Relaxed crystal structures

Na2IrTeO6 (R3), relaxed in r2SCAN:
{"group": "R3", "cell": {"a": 5.279, "c": 15.755}, "sites": [["Na", "3a", 0, 0, 0], ["Na", "3a", 0, 0, 0.281], ["Ir", "3a", 0, 0, 0.4755], ["Te", "3a", 0, 0, 0.8018], ["O", "9b", 0.0003, 0.3776, 0.0694], ["O", "9b", 0.051, 0.7029, 0.5414]]}

RbNaFe2O4 (Pc), relaxed in r2SCAN:
{"group": "Pn", "cell": {"a": 7.621, "b": 5.726, "c": 5.632, "beta": 90.18}, "sites": [["Na", "2a", 0.125, 0.1681, 0.5], ["Rb", "2a", 0.8801, 0.3027, 0.9996], ["Fe", "2a", 0.1261, 0.8092, 0.0024], ["Fe", "2a", 0.8755, 0.7086, 0.5059], ["O", "2a", 0.0616, 0.81, 0.32], ["O", "2a", 0.9205, 0.7587, 0.8275], ["O", "2a", 0.1938, 0.1035, 0.9006], ["O", "2a", 0.8203, 0.3917, 0.4752]]}

RbNaFe2O4 (P21), relaxed in r2SCAN:
{"group": "P2_1", "cell": {"a": 7.461, "b": 5.679, "c": 5.683, "beta": 91.2}, "sites": [["Na", "2a", 0.1036, 0.5, 0.4258], ["Rb", "2a", 0.3483, 0.527, 0.9336], ["Fe", "2a", 0.1285, 0.0093, 0.0662], ["Fe", "2a", 0.3754, 0.0247, 0.551], ["O", "2a", 0.0252, 0.3023, 0.0867], ["O", "2a", 0.4175, 0.3383, 0.4659], ["O", "2a", 0.1806, 0.9016, 0.3722], ["O", "2a", 0.3178, 1.0319, 0.8652]]}

RbNaFe2O4 (Pc), relaxed in r2SCAN:
{"group": "Pc", "cell": {"a": 5.446, "b": 7.959, "c": 5.798, "beta": 94.69}, "sites": [["Na", "2a", 0.51, 0.9332, 0.38], ["Rb", "2a", 0.9842, 0.6413, 0.5364], ["Fe", "2a", -0.0326, 0.8811, 0.0063], ["Fe", "2a", 0.4736, 0.6305, 1.0436], ["O", "2a", 0.3057, 0.8404, 0.0299], ["O", "2a", 0.8042, 0.6845, 1.0565], ["O", "2a", 0.8549, 1.0383, 0.2121], ["O", "2a", 0.402, 0.4735, 0.8146]]}

RbNaFe2O4 (P21), relaxed in r2SCAN:
{"group": "P2_1", "cell": {"a": 5.69, "b": 5.677, "c": 7.632, "beta": 90.72}, "sites": [["Na", "2a", 0.5066, 0.69, 0.8807], ["Rb", "2a", -0.0225, 0.4102, 0.3553], ["Fe", "2a", 0.0348, 0.3907, 0.8785], ["Fe", "2a", 0.4684, 0.7645, 0.3748], ["O", "2a", 0.9096, 0.1923, 0.0431], ["O", "2a", 0.5452, 0.9423, 0.5748], ["O", "2a", 0.8189, 0.3915, 0.6962], ["O", "2a", 0.6618, 0.7975, 0.1807]]}
